Relaxed point defects in BeGaPTe (R3m)

Each is one defect in a periodic cell, named by the atoms that it adds and removes. Nearby atoms may have rearranged, and its site needn't be the most stable one. Unless it was free, the lattice is the bulk crystal's, which may come from another functional.

Te in place of one Be atom (Be11Ga12P12Te13, charge +1, atomic moments summing to 0.6 μB), loosely relaxed in r2SCAN+rVV10:
48
Lattice="-7.822 2.258 -6.3969 -1.9555 -7.9031 -6.3969 -9.7776 1.129 6.3969" pbc="T T T"
P -9.802 -5.71 -10.119
Ga -9.776 -3.326 -9.822
Te -4.357 -6.634 -7.447
Te -13.587 -3.399 -7.264
Te -5.869 -3.302 -7.287
Te -7.848 -0.052 -7.318
Te -9.747 -3.345 -7.178
Be -15.504 -4.57 -6.412
Be -11.679 -4.539 -6.38
Be -7.765 -4.475 -6.418
Be -3.951 -4.476 -6.389
Be -13.674 -1.144 -6.391
Be -9.782 -1.093 -6.342
P -15.659 -4.522 -4.296
P -11.733 -4.548 -4.253
P -7.779 -4.516 -4.3
P -17.596 -1.174 -4.283
P -13.685 -1.154 -4.261
P -5.875 -1.153 -4.25
P -3.918 -4.549 -4.249
P -9.791 -1.159 -4.22
P -11.748 2.231 -4.215
Ga -13.701 -5.699 -3.673
Ga -9.743 -5.673 -3.701
Ga -5.864 -5.665 -3.522
Ga -15.631 -2.267 -3.548
Ga -11.746 -2.292 -3.535
Ga -7.825 -2.273 -3.526
Ga -3.933 -2.294 -3.523
Ga -5.781 1.048 -3.463
Ga -13.7 1.095 -3.531
Ga -9.883 1.036 -3.422
Te -9.327 -5.493 -1.105
Te -11.724 -2.335 -0.878
Te -3.918 -2.281 -0.86
Te -7.769 -2.207 -0.875
Te -13.691 1.101 -0.871
Te -9.848 1.088 -0.79
Te -5.911 1.142 -0.813
Be -9.707 -3.354 -0.024
Be -11.781 -0.082 0.021
Be -7.865 0.006 0.012
Be -15.661 0.065 0.017
Be -4.029 -0.078 0.071
Te -11.727 -6.164 0.251
P -11.761 -0.07 2.141
P -7.831 -0.046 2.134
Ga -9.785 -1.17 2.832

Te in place of one Ga atom (Be12Ga11P12Te13, charge +3), loosely relaxed in r2SCAN+rVV10:
48
Lattice="-7.822 2.258 -6.3969 -1.9555 -7.9031 -6.3969 -9.7776 1.129 6.3969" pbc="T T T"
P -9.768 -5.649 -10.646
Ga -9.785 -3.403 -9.918
Te -3.92 -6.763 -7.26
Te -9.772 -3.381 -7.264
Te -7.814 -0.021 -7.261
Te -13.679 -3.377 -7.244
Te -5.854 -3.383 -7.238
Be -11.702 -4.529 -6.459
Be -15.557 -4.563 -6.372
Be -7.83 -4.524 -6.448
Be -3.917 -4.522 -6.375
Be -13.667 -1.118 -6.382
Be -9.783 -1.128 -6.404
Be -5.871 -1.135 -6.376
Be -7.903 2.206 -6.38
P -11.887 -4.418 -4.312
P -7.675 -4.438 -4.299
P -9.774 -1.116 -4.266
P -11.713 2.247 -4.264
P -15.669 -4.508 -4.244
P -3.9 -4.511 -4.244
P -17.601 -1.171 -4.246
P -13.714 -1.143 -4.246
P -5.858 -1.132 -4.245
Ga -13.762 -5.709 -3.495
Te -9.787 -5.654 -3.47
Ga -5.772 -5.708 -3.491
Ga -15.649 -2.269 -3.488
Ga -3.922 -2.267 -3.503
Ga -7.829 -2.155 -3.491
Ga -11.715 -2.15 -3.47
Ga -13.583 1.091 -3.467
Ga -9.762 1.131 -3.539
Ga -5.875 1.119 -3.521
Te -3.908 -2.259 -0.857
Te -9.787 1.121 -0.877
Te -5.854 1.127 -0.868
Te -11.746 -2.258 -0.843
Te -7.806 -2.258 -0.846
Te -13.693 1.117 -0.841
Te -9.777 -5.647 -0.617
Be -7.815 0.031 -0.065
Be -9.775 -3.294 0.019
Be -11.725 0.003 0.009
Be -3.909 -0.01 -0.003
P -7.809 -0.186 2.082
P -11.751 -0.021 2.138
Ga -9.859 -1.176 2.901

Te in place of one Ga atom (Be12Ga11P12Te13, charge +1), loosely relaxed in r2SCAN+rVV10:
48
Lattice="-7.822 2.258 -6.3969 -1.9555 -7.9031 -6.3969 -9.7776 1.129 6.3969" pbc="T T T"
P -9.824 -5.676 -10.537
Ga -9.76 -3.395 -9.919
Te -13.737 -3.38 -7.304
Te -9.789 -3.386 -7.266
Te -5.813 -3.363 -7.308
Te -3.909 -6.791 -7.224
Te -7.831 0.006 -7.227
Be -7.773 -4.491 -6.555
Be -11.766 -4.518 -6.491
Be -3.903 -4.525 -6.39
Be -9.787 -1.135 -6.387
Be -5.868 -1.127 -6.393
Be -15.617 -4.538 -6.309
Be -7.912 2.202 -6.244
P -7.592 -4.39 -4.46
P -11.879 -4.449 -4.362
P -3.869 -4.509 -4.259
P -13.676 -1.124 -4.27
P -9.779 -1.129 -4.252
P -5.836 -1.107 -4.262
P -11.73 2.249 -4.254
P -15.61 -4.518 -4.191
P -17.576 -1.109 -4.19
Ga -5.79 -5.661 -3.563
Ga -7.794 -2.193 -3.563
Ga -13.713 -5.689 -3.467
Te -9.705 -5.604 -3.474
Ga -3.913 -2.264 -3.518
Ga -15.609 -2.246 -3.535
Ga -11.721 -2.211 -3.499
Ga -13.641 1.113 -3.503
Ga -9.808 1.107 -3.477
Ga -5.862 1.137 -3.525
Te -7.837 -2.308 -0.906
Te -3.913 -2.266 -0.863
Te -5.866 1.114 -0.871
Te -11.724 -2.278 -0.845
Te -13.701 1.14 -0.848
Te -9.823 1.098 -0.848
Te -9.842 -5.686 -0.377
Be -7.836 -0.031 -0.094
Be -5.859 -3.386 -0.011
Be -11.759 -0.017 0.028
Be -3.919 -0.014 0.008
Be -9.778 -3.358 0.088
P -7.837 -0.163 2.035
P -11.748 -0.012 2.159
Ga -9.828 -1.137 2.927

Te in place of one Ga atom (Be12Ga11P12Te13, charge +2, atomic moments summing to 0.6 μB), relaxed in r2SCAN+rVV10:
48
Lattice="-7.822 2.258 -6.3969 -1.9555 -7.9031 -6.3969 -9.7776 1.129 6.3969" pbc="T T T"
P -9.793 -5.66 -10.587
Ga -9.778 -3.394 -9.915
Te -13.712 -3.378 -7.28
Te -9.78 -3.378 -7.27
Te -5.839 -3.375 -7.271
Te -3.907 -6.777 -7.243
Te -7.82 0 -7.243
Be -11.736 -4.52 -6.493
Be -7.808 -4.511 -6.509
Be -3.91 -4.522 -6.386
Be -13.676 -1.125 -6.396
Be -9.783 -1.128 -6.397
Be -5.869 -1.131 -6.387
Be -15.576 -4.555 -6.327
Be -7.901 2.209 -6.308
P -11.869 -4.439 -4.358
P -7.661 -4.429 -4.387
P -3.892 -4.511 -4.255
P -13.699 -1.137 -4.258
P -9.778 -1.122 -4.261
P -5.85 -1.121 -4.256
P -11.722 2.247 -4.26
P -15.628 -4.522 -4.202
P -17.594 -1.123 -4.203
Ga -13.719 -5.701 -3.478
Ga -5.793 -5.684 -3.527
Te -9.754 -5.637 -3.485
Ga -15.637 -2.258 -3.509
Ga -3.92 -2.266 -3.509
Ga -11.718 -2.19 -3.491
Ga -7.815 -2.182 -3.528
Ga -13.616 1.103 -3.486
Ga -9.784 1.119 -3.509
Ga -5.866 1.125 -3.516
Te -7.824 -2.289 -0.883
Te -3.91 -2.263 -0.858
Te -9.803 1.11 -0.869
Te -5.857 1.117 -0.871
Te -11.734 -2.269 -0.847
Te -13.696 1.13 -0.845
Te -9.795 -5.659 -0.427
Be -7.824 -0.007 -0.095
Be -11.739 -0.007 0.014
Be -3.909 -0.011 0.001
Be -9.776 -3.314 0.068
P -7.819 -0.166 2.039
P -11.751 -0.017 2.146
Ga -9.839 -1.14 2.919

Be in place of one P atom (Be13Ga12P11Te12, charge +1), loosely relaxed in r2SCAN+rVV10:
48
Lattice="-7.822 2.258 -6.3969 -1.9555 -7.9031 -6.3969 -9.7776 1.129 6.3969" pbc="T T T"
Be -9.624 -5.557 -10.438
Ga -9.921 -3.394 -10.031
Te -13.696 -3.382 -7.256
Te -9.796 -3.382 -7.293
Te -5.891 -3.402 -7.283
Te -3.913 -6.754 -7.212
Te -7.807 -0.011 -7.213
Be -15.624 -4.535 -6.366
Be -11.729 -4.482 -6.374
Be -7.86 -4.537 -6.419
Be -3.936 -4.474 -6.383
Be -5.841 -1.172 -6.384
Be -13.692 -1.131 -6.382
Be -9.786 -1.13 -6.37
P -7.845 -4.528 -4.257
P -3.962 -4.442 -4.254
P -5.828 -1.213 -4.255
P -15.66 -4.536 -4.237
P -11.722 -4.485 -4.22
P -17.623 -1.137 -4.237
P -13.689 -1.126 -4.242
P -9.748 -1.119 -4.234
P -11.713 2.285 -4.238
Ga -5.944 1.009 -3.641
Ga -13.688 -5.625 -3.528
Ga -9.785 -5.65 -3.536
Ga -5.879 -5.61 -3.528
Ga -15.675 -2.278 -3.538
Ga -7.802 -2.283 -3.526
Ga -11.743 -2.233 -3.499
Ga -3.88 -2.241 -3.505
Ga -13.672 1.114 -3.501
Ga -9.82 1.111 -3.47
Te -7.822 -2.265 -0.856
Te -5.871 1.114 -0.901
Te -9.762 -5.635 -0.809
Te -3.905 -2.256 -0.849
Te -11.736 -2.24 -0.844
Te -13.674 1.12 -0.842
Te -9.735 1.158 -0.831
Be -9.786 -3.36 0.032
Be -11.726 0.004 0.026
Be -7.792 -0.009 0.02
Be -3.919 -0.007 0.023
P -11.698 0.019 2.174
P -7.791 -0.005 2.174
Ga -9.76 -1.142 2.867
Be -9.764 1.137 6.193

Be in place of one P atom (Be13Ga12P11Te12, charge +3), loosely relaxed in r2SCAN+rVV10:
48
Lattice="-7.822 2.258 -6.3969 -1.9555 -7.9031 -6.3969 -9.7776 1.129 6.3969" pbc="T T T"
Ga -9.792 -2.823 -9.734
Te -7.807 -0.003 -7.296
Te -3.878 -6.765 -7.16
Te -13.695 -3.362 -7.241
Te -9.778 -3.409 -7.221
Te -5.861 -3.393 -7.24
Be -15.627 -4.498 -6.367
Be -11.77 -4.496 -6.373
Be -7.799 -4.533 -6.385
Be -13.689 -1.117 -6.382
Be -9.788 -1.111 -6.416
Be -7.837 0.09 -4.743
P -3.977 -4.42 -4.252
P -9.723 -1.14 -4.264
P -5.934 -1.116 -4.266
P -7.837 -4.568 -4.244
P -15.69 -4.477 -4.229
P -11.742 -4.484 -4.227
P -17.546 -1.094 -4.247
P -13.678 -1.1 -4.246
Ga -13.712 -5.594 -3.468
Ga -9.812 -5.636 -3.488
Ga -5.874 -5.64 -3.481
Ga -7.805 -2.372 -3.459
Ga -11.797 -2.26 -3.469
Ga -15.609 -2.243 -3.479
Ga -3.887 -2.179 -3.483
Ga -13.655 1.133 -3.493
Ga -9.78 1.13 -3.502
Ga -5.953 1.197 -3.545
Te -5.9 1.142 -0.899
Te -9.744 1.165 -0.871
Te -9.79 -5.655 -0.782
Te -7.824 -2.251 -0.838
Te -11.718 -2.215 -0.84
Te -3.925 -2.219 -0.85
Te -13.693 1.158 -0.848
Be -9.787 -3.372 0.004
Be -13.659 -3.346 0.013
Be -15.614 -0.017 -0.008
Be -7.816 0.019 0.004
Be -3.907 0.031 -0.001
Be -11.736 0.051 -0.019
Be -17.576 3.334 -0.018
P -3.874 0.029 2.132
P -11.741 0.081 2.138
P -7.771 0.038 2.151
Ga -9.761 -1.045 2.684

Be in place of one P atom (Be13Ga12P11Te12, charge -1), loosely relaxed in r2SCAN+rVV10:
48
Lattice="-7.822 2.258 -6.3969 -1.9555 -7.9031 -6.3969 -9.7776 1.129 6.3969" pbc="T T T"
Be -9.763 -5.641 -12.769
Be -9.804 -5.683 -10.293
Ga -9.76 -3.5 -10.116
Te -13.672 -3.408 -7.268
Te -9.781 -3.425 -7.308
Te -5.885 -3.408 -7.271
Te -3.901 -6.795 -7.193
Te -7.824 0.003 -7.188
Be -11.708 -4.558 -6.396
Be -15.597 -4.538 -6.357
Be -7.852 -4.548 -6.386
Be -3.93 -4.506 -6.362
Be -9.798 -1.188 -6.378
Be -5.854 -1.167 -6.359
Be -13.691 -1.146 -6.388
P -9.825 -1.182 -4.25
P -15.6 -4.553 -4.227
P -11.719 -4.551 -4.231
P -7.814 -4.527 -4.231
P -3.902 -4.513 -4.239
P -13.698 -1.15 -4.247
P -17.591 -1.096 -4.226
P -5.839 -1.149 -4.236
P -11.781 2.217 -4.247
Ga -9.725 1.137 -3.707
Ga -5.94 1.173 -3.707
Ga -5.842 -5.675 -3.558
Ga -15.655 -2.282 -3.55
Ga -7.82 -2.242 -3.563
Ga -13.663 -5.672 -3.52
Ga -9.756 -5.649 -3.513
Ga -11.747 -2.291 -3.533
Ga -3.931 -2.291 -3.535
Ga -13.706 1.11 -3.534
Te -11.741 -2.276 -0.853
Te -7.815 -2.256 -0.878
Te -3.912 -2.275 -0.859
Te -13.692 1.109 -0.852
Te -9.784 1.11 -0.91
Te -5.884 1.12 -0.904
Te -9.769 -5.649 -0.782
Be -9.756 -3.349 0.041
Be -11.713 -0.005 0.014
Be -7.833 0.019 0.001
Be -3.956 -0.014 0.023
P -11.738 -0.02 2.168
P -7.831 0.005 2.165
Ga -9.773 -1.116 2.879

Be in place of one P atom (Be13Ga12P11Te12, charge -3), loosely relaxed in r2SCAN+rVV10:
48
Lattice="-7.822 2.258 -6.3969 -1.9555 -7.9031 -6.3969 -9.7776 1.129 6.3969" pbc="T T T"
Be -9.829 -5.672 -10.745
Ga -9.724 -3.653 -10.068
Te -3.916 -6.786 -7.262
Te -13.671 -3.386 -7.256
Te -5.859 -3.384 -7.266
Te -7.836 0.006 -7.262
Te -9.774 -3.379 -7.24
Be -15.635 -4.497 -6.376
Be -11.704 -4.529 -6.351
Be -7.827 -4.517 -6.368
Be -13.678 -1.123 -6.368
Be -3.916 -4.532 -6.343
Be -9.777 -1.158 -6.328
Be -5.884 -1.126 -6.347
P -15.647 -4.518 -4.254
P -17.602 -1.128 -4.254
P -11.738 -4.538 -4.218
P -7.777 -4.493 -4.241
P -3.857 -4.534 -4.212
P -13.677 -1.122 -4.23
P -9.806 -1.126 -4.197
P -5.861 -1.072 -4.216
P -11.746 2.23 -4.199
Ga -6.073 1.308 -3.673
Ga -5.821 -5.656 -3.56
Ga -15.645 -2.259 -3.569
Ga -7.808 -2.218 -3.559
Ga -9.613 1.225 -3.635
Ga -13.725 -5.639 -3.51
Ga -9.733 -5.617 -3.518
Ga -11.719 -2.279 -3.523
Ga -3.971 -2.287 -3.548
Ga -13.703 1.153 -3.525
Te -9.782 -5.648 -0.874
Te -7.814 -2.243 -0.856
Te -11.739 -2.256 -0.833
Te -3.906 -2.256 -0.841
Te -13.691 1.125 -0.834
Te -9.794 1.121 -0.832
Te -5.858 1.131 -0.842
Be -11.733 -6.772 -0.008
Be -9.759 -3.388 0.021
Be -7.819 0.034 0.045
Be -11.715 0.012 0.071
Be -3.937 0.015 0.068
P -11.76 -0.016 2.197
P -7.843 0.011 2.178
Ga -9.787 -1.16 2.886

Be in place of one P atom (Be13Ga12P11Te12, charge +2, atomic moments summing to 0.5 μB), loosely relaxed in r2SCAN+rVV10:
48
Lattice="-7.822 2.258 -6.3969 -1.9555 -7.9031 -6.3969 -9.7776 1.129 6.3969" pbc="T T T"
Ga -9.915 -3.37 -9.902
Te -13.699 -3.362 -7.251
Te -5.886 -3.386 -7.252
Te -7.813 0.036 -7.268
Te -3.878 -6.761 -7.171
Te -9.798 -3.367 -7.235
Be -15.627 -4.497 -6.364
Be -11.743 -4.477 -6.357
Be -7.852 -4.507 -6.386
Be -9.782 -1.085 -6.383
Be -7.822 2.24 -6.273
Be -7.769 0.11 -4.734
P -3.975 -4.455 -4.264
P -15.664 -4.495 -4.225
P -11.733 -4.451 -4.211
P -7.884 -4.543 -4.238
P -17.638 -1.19 -4.221
P -5.887 -1.179 -4.243
P -13.679 -1.091 -4.244
P -9.699 -0.982 -4.229
Ga -5.907 1.139 -3.566
Ga -9.586 1.464 -3.569
Ga -9.836 -5.653 -3.477
Ga -13.684 -5.601 -3.471
Ga -5.905 -5.596 -3.516
Ga -7.839 -2.336 -3.466
Ga -3.834 -2.252 -3.488
Ga -15.639 -2.24 -3.504
Ga -11.757 -2.206 -3.464
Ga -13.648 1.147 -3.497
Te -9.734 1.202 -0.898
Te -5.903 1.158 -0.905
Te -9.812 -5.659 -0.756
Te -11.72 -2.215 -0.834
Te -7.831 -2.249 -0.831
Te -3.918 -2.213 -0.849
Te -13.689 1.154 -0.843
Be -9.783 -3.377 0.036
Be -5.863 -3.372 0.013
Be -13.693 -3.341 0.008
Be -15.62 -0.018 0.008
Be -7.825 0.031 -0.002
Be -3.917 0.047 -0.003
Be -11.714 0.058 -0.029
P -11.715 0.067 2.135
P -3.888 0.062 2.133
P -7.789 0.01 2.155
Ga -9.778 -1.139 2.681

Be in place of one P atom (Be13Ga12P11Te12, charge -2, atomic moments summing to 0.5 μB), relaxed in r2SCAN+rVV10:
48
Lattice="-7.822 2.258 -6.3969 -1.9555 -7.9031 -6.3969 -9.7776 1.129 6.3969" pbc="T T T"
Be -9.815 -5.665 -10.602
Ga -9.742 -3.564 -10.075
Te -13.667 -3.389 -7.256
Te -9.776 -3.389 -7.281
Te -5.872 -3.389 -7.263
Te -3.913 -6.777 -7.222
Te -7.827 0.002 -7.226
Be -15.611 -4.508 -6.358
Be -11.7 -4.538 -6.376
Be -7.842 -4.526 -6.376
Be -13.687 -1.126 -6.369
Be -3.921 -4.506 -6.345
Be -9.788 -1.168 -6.347
Be -5.865 -1.141 -6.346
P -15.615 -4.53 -4.231
P -11.725 -4.538 -4.226
P -7.802 -4.506 -4.233
P -3.88 -4.516 -4.219
P -17.596 -1.098 -4.23
P -13.688 -1.126 -4.229
P -9.815 -1.142 -4.218
P -5.851 -1.104 -4.219
P -11.766 2.234 -4.221
Ga -9.673 1.195 -3.662
Ga -6.004 1.248 -3.682
Ga -5.835 -5.658 -3.554
Ga -15.651 -2.263 -3.554
Ga -7.817 -2.227 -3.555
Ga -13.685 -5.65 -3.511
Ga -9.747 -5.63 -3.509
Ga -11.73 -2.278 -3.525
Ga -3.954 -2.284 -3.534
Ga -13.706 1.146 -3.526
Te -7.814 -2.237 -0.861
Te -9.791 1.122 -0.881
Te -5.871 1.135 -0.887
Te -9.77 -5.638 -0.828
Te -11.737 -2.257 -0.838
Te -3.911 -2.258 -0.841
Te -13.691 1.127 -0.838
Be -11.725 -6.769 0.001
Be -9.755 -3.359 0.04
Be -11.711 0.014 0.043
Be -7.825 0.041 0.019
Be -3.954 0.011 0.046
P -11.755 -0.012 2.183
P -7.839 0.017 2.168
Ga -9.78 -1.124 2.884

Be in place of one Te atom (Be13Ga12P12Te11, charge +2), loosely relaxed in r2SCAN+rVV10:
48
Lattice="-7.822 2.258 -6.3969 -1.9555 -7.9031 -6.3969 -9.7776 1.129 6.3969" pbc="T T T"
P -9.741 -5.624 -10.487
Ga -9.792 -3.333 -9.885
Te -3.769 -6.698 -7.324
Te -13.676 -3.343 -7.271
Te -7.683 0.083 -7.32
Te -5.859 -3.388 -7.229
Te -9.724 -3.327 -7.237
Be -11.687 -4.479 -6.402
Be -13.656 -1.109 -6.359
Be -9.765 -1.079 -6.36
Be -15.363 -4.647 -6.287
Be -7.832 -4.52 -6.302
Be -8.309 1.977 -6.023
P -11.663 -4.504 -4.277
P -15.664 -4.489 -4.228
P -3.909 -4.5 -4.232
P -17.582 -1.165 -4.23
P -13.657 -1.114 -4.233
P -9.738 -1.102 -4.237
P -5.847 -1.141 -4.232
P -11.69 2.276 -4.24
P -7.888 -4.557 -4.147
Ga -13.634 -5.615 -3.694
Ga -11.698 -2.253 -3.581
Ga -13.667 1.152 -3.581
Ga -5.877 -5.625 -3.54
Ga -7.807 -2.281 -3.543
Ga -15.594 -2.233 -3.508
Ga -3.887 -2.25 -3.529
Ga -5.829 1.086 -3.488
Ga -9.789 1.122 -3.45
Ga -9.81 -5.669 -3.222
Be -11.065 -6.395 -1.48
Te -7.78 -2.269 -0.879
Te -11.699 -2.243 -0.893
Te -3.87 -2.239 -0.866
Te -13.662 1.149 -0.894
Te -9.723 1.158 -0.83
Te -5.784 1.15 -0.84
Be -13.638 -3.314 0.045
Be -15.554 0 0.045
Be -11.691 0.024 -0.012
Be -7.76 0.021 -0.007
Be -3.86 -0.019 0.034
Be -9.747 -3.079 0.109
P -11.72 0.002 2.123
P -7.775 0.049 2.118
Ga -9.719 -1.104 2.705

Be in place of one Te atom (Be13Ga12P12Te11, charge +4), relaxed in r2SCAN+rVV10:
48
Lattice="-7.822 2.258 -6.3969 -1.9555 -7.9031 -6.3969 -9.7776 1.129 6.3969" pbc="T T T"
P -9.753 -5.581 -10.558
Ga -9.841 -3.326 -9.879
Te -3.899 -6.678 -7.257
Te -13.71 -3.31 -7.257
Te -7.822 0.084 -7.256
Te -9.787 -3.351 -7.23
Te -5.88 -3.342 -7.218
Be -11.748 -4.465 -6.37
Be -7.834 -4.467 -6.359
Be -13.661 -1.08 -6.351
Be -3.937 -4.453 -6.33
Be -9.91 -1.16 -6.323
Be -5.874 -1.135 -6.298
Be -15.326 -4.583 -6.173
Be -8.149 2.196 -6.184
P -3.94 -4.466 -4.212
P -11.79 -4.437 -4.216
P -7.794 -4.439 -4.201
P -17.619 -1.149 -4.195
P -13.681 -1.119 -4.225
P -9.771 -1.063 -4.219
P -5.881 -1.079 -4.19
P -15.688 -4.452 -4.148
Ga -9.79 -5.485 -3.85
Ga -13.533 1.12 -3.654
Ga -13.708 -5.601 -3.495
Ga -5.865 -5.61 -3.511
Ga -15.629 -2.195 -3.464
Ga -11.698 -2.181 -3.513
Ga -7.839 -2.176 -3.513
Ga -3.958 -2.237 -3.486
Ga -5.881 1.147 -3.459
Ga -9.752 1.172 -3.48
Be -15.646 1.76 -2.127
Te -11.753 -2.262 -0.857
Te -7.805 -2.259 -0.842
Te -3.913 -2.191 -0.841
Te -13.704 1.208 -0.849
Te -9.783 1.172 -0.816
Te -5.867 1.17 -0.8
Be -11.648 -0.039 0.037
Be -7.819 0.017 -0.008
Be -3.891 0.055 0.023
Be -9.778 -2.999 0.169
P -11.826 0.073 2.147
P -3.847 0.068 2.154
P -7.838 0.042 2.261
Ga -9.953 -1.137 2.77

Be in place of one Te atom (Be13Ga12P12Te11, charge -2), loosely relaxed in r2SCAN+rVV10:
48
Lattice="-7.822 2.258 -6.3969 -1.9555 -7.9031 -6.3969 -9.7776 1.129 6.3969" pbc="T T T"
P -9.618 -5.556 -10.65
Ga -9.792 -3.352 -9.844
Te -3.808 -6.818 -7.252
Te -13.918 -3.445 -7.265
Te -5.93 -3.434 -7.287
Te -9.891 -3.376 -7.215
Te -7.812 0.108 -7.234
Be -11.864 -4.554 -6.361
Be -7.892 -4.551 -6.448
Be -3.973 -4.572 -6.414
Be -5.948 -1.167 -6.42
Be -9.744 -1.098 -6.414
Be -16.049 -4.58 -6.311
Be -18.19 -3.724 -5.948
P -7.852 -4.537 -4.34
P -3.933 -4.529 -4.254
P -13.716 -1.146 -4.274
P -9.782 -1.13 -4.272
P -5.894 -1.144 -4.26
P -15.657 -4.568 -4.204
P -11.721 -4.563 -4.239
P -17.647 -1.118 -4.217
Ga -9.715 1.165 -3.658
Ga -5.915 -5.633 -3.567
Ga -7.836 -2.313 -3.563
Ga -3.918 -2.258 -3.563
Ga -13.679 -5.648 -3.472
Ga -15.685 -2.281 -3.548
Ga -11.757 -2.295 -3.543
Ga -13.736 1.125 -3.547
Ga -5.844 1.094 -3.442
Ga -9.737 -5.63 -3.24
Be -9.286 -5.38 -1.099
Te -7.988 -2.415 -0.863
Te -11.784 -2.289 -0.858
Te -3.953 -2.29 -0.881
Te -13.745 1.093 -0.861
Te -9.791 1.119 -0.942
Te -5.901 1.037 -0.814
Be -5.942 -3.427 -0.018
Be -7.91 -0.089 0.032
Be -11.764 -0.019 -0.023
Be -3.859 0.006 -0.019
Be -10.013 -3.7 0.065
P -11.731 -0.007 2.132
P -3.913 -0.01 2.124
P -7.861 0.028 2.154
Ga -9.772 -1.131 2.937

Be in place of one Te atom (Be13Ga12P12Te11, charge -4), loosely relaxed in r2SCAN+rVV10:
48
Lattice="-7.822 2.258 -6.3969 -1.9555 -7.9031 -6.3969 -9.7776 1.129 6.3969" pbc="T T T"
P -9.79 -5.652 -10.743
Ga -9.725 -3.411 -10.015
Te -3.898 -6.802 -7.251
Te -13.686 -3.393 -7.258
Te -9.773 -3.416 -7.286
Te -5.854 -3.376 -7.271
Te -7.839 0.032 -7.255
Be -15.834 -4.316 -6.475
Be -13.69 -1.135 -6.388
Be -9.751 -1.143 -6.393
Be -11.75 -4.531 -6.346
Be -7.807 -4.511 -6.331
P -15.632 -4.504 -4.333
P -3.888 -4.518 -4.274
P -9.788 -1.158 -4.251
P -5.859 -1.106 -4.273
P -11.691 -4.581 -4.223
P -7.864 -4.543 -4.194
P -13.675 -1.128 -4.249
Ga -13.694 -5.602 -3.555
Ga -15.652 -2.266 -3.587
Ga -3.895 -2.246 -3.562
Ga -5.858 1.19 -3.621
Ga -5.878 -5.609 -3.537
Ga -11.746 -2.339 -3.524
Ga -7.795 -2.29 -3.534
Ga -13.759 1.147 -3.524
Ga -9.768 1.131 -3.54
Ga -9.761 -5.65 -2.732
Te -11.676 -2.318 -0.851
Te -7.825 -2.264 -0.856
Te -3.908 -2.255 -0.857
Te -5.894 1.141 -0.892
Te -9.815 1.105 -0.848
Te -13.706 1.202 -0.85
Be -9.819 -5.678 -0.564
Be -11.571 -6.671 -0.071
Be -9.706 -3.663 -0.068
Be -13.659 -3.401 -0.02
Be -15.643 0.038 -0.019
Be -11.793 -0.04 -0.013
Be -3.914 0.03 0.007
Be -7.846 -0.017 0.051
P -9.761 -3.388 2.072
P -11.733 -0.002 2.129
P -3.938 0.001 2.148
P -7.851 0.059 2.173
Ga -9.742 -1.158 2.842

Be in place of one Te atom (Be13Ga12P12Te11, charge +1, atomic moments summing to 0.6 μB), relaxed in r2SCAN+rVV10:
48
Lattice="-7.822 2.258 -6.3969 -1.9555 -7.9031 -6.3969 -9.7776 1.129 6.3969" pbc="T T T"
P -9.768 -5.643 -10.567
Ga -9.792 -3.382 -9.888
Te -3.843 -6.759 -7.273
Te -13.725 -3.364 -7.277
Te -7.775 0.049 -7.273
Te -9.784 -3.358 -7.238
Te -5.871 -3.396 -7.248
Be -11.734 -4.52 -6.386
Be -7.842 -4.525 -6.384
Be -3.914 -4.514 -6.37
Be -13.68 -1.125 -6.363
Be -9.765 -1.099 -6.376
Be -5.867 -1.14 -6.372
Be -15.434 -4.648 -6.278
Be -7.845 2.242 -6.257
P -15.662 -4.509 -4.209
P -11.701 -4.522 -4.249
P -7.835 -4.528 -4.245
P -3.907 -4.516 -4.237
P -17.602 -1.152 -4.21
P -13.675 -1.124 -4.234
P -9.762 -1.12 -4.245
P -5.861 -1.132 -4.24
P -11.717 2.261 -4.247
Ga -13.65 -5.647 -3.557
Ga -5.872 -5.639 -3.563
Ga -11.713 -2.264 -3.567
Ga -7.816 -2.272 -3.563
Ga -13.685 1.144 -3.564
Ga -3.909 -2.261 -3.522
Ga -15.62 -2.245 -3.513
Ga -9.783 1.124 -3.51
Ga -5.866 1.107 -3.495
Ga -9.742 -5.629 -3.378
Be -10.247 -5.921 -1.18
Te -11.741 -2.28 -0.881
Te -7.819 -2.301 -0.881
Te -3.902 -2.259 -0.858
Te -13.714 1.131 -0.877
Te -9.773 1.128 -0.855
Te -5.841 1.114 -0.842
Be -11.729 0.002 0.006
Be -7.82 0.001 0.01
Be -3.879 -0.01 0.019
Be -9.785 -3.137 0.118
P -11.742 -0.007 2.138
P -7.81 0.027 2.146
Ga -9.759 -1.098 2.839

Be in place of one Te atom (Be13Ga12P12Te11, charge +3, atomic moments summing to 0.4 μB), relaxed in r2SCAN+rVV10:
48
Lattice="-7.822 2.258 -6.3969 -1.9555 -7.9031 -6.3969 -9.7776 1.129 6.3969" pbc="T T T"
P -9.762 -5.601 -10.58
Ga -9.834 -3.349 -9.879
Te -3.901 -6.69 -7.261
Te -7.77 0.096 -7.299
Te -5.89 -3.363 -7.216
Te -13.682 -3.329 -7.241
Te -9.772 -3.344 -7.223
Be -11.709 -4.481 -6.333
Be -7.849 -4.495 -6.329
Be -3.933 -4.461 -6.334
Be -13.673 -1.093 -6.346
Be -9.881 -1.129 -6.34
Be -5.882 -1.14 -6.318
Be -15.358 -4.587 -6.215
Be -8.105 2.194 -6.23
P -15.682 -4.474 -4.174
P -11.728 -4.496 -4.182
P -7.839 -4.507 -4.171
P -3.932 -4.48 -4.212
P -17.622 -1.167 -4.207
P -13.68 -1.146 -4.218
P -9.764 -1.088 -4.229
P -5.888 -1.102 -4.204
Ga -13.597 1.101 -3.632
Ga -13.69 -5.604 -3.512
Ga -9.783 -5.595 -3.455
Ga -5.87 -5.615 -3.508
Ga -15.637 -2.221 -3.471
Ga -11.695 -2.227 -3.522
Ga -7.835 -2.233 -3.525
Ga -3.945 -2.238 -3.5
Ga -5.881 1.133 -3.477
Ga -9.775 1.154 -3.508
Te -11.765 -2.228 -0.854
Te -13.772 1.222 -0.88
Te -7.815 -2.266 -0.848
Te -3.917 -2.201 -0.846
Te -9.78 1.184 -0.846
Te -5.867 1.167 -0.825
Be -11.673 0.019 0.023
Be -7.826 0.043 -0.039
Be -3.902 0.048 0.024
Be -9.792 -3.01 0.157
P -11.8 0.056 2.143
P -7.834 -0.029 2.162
P -3.883 0.047 2.156
Ga -9.887 -1.145 2.764
Be -7.841 0.191 4.3
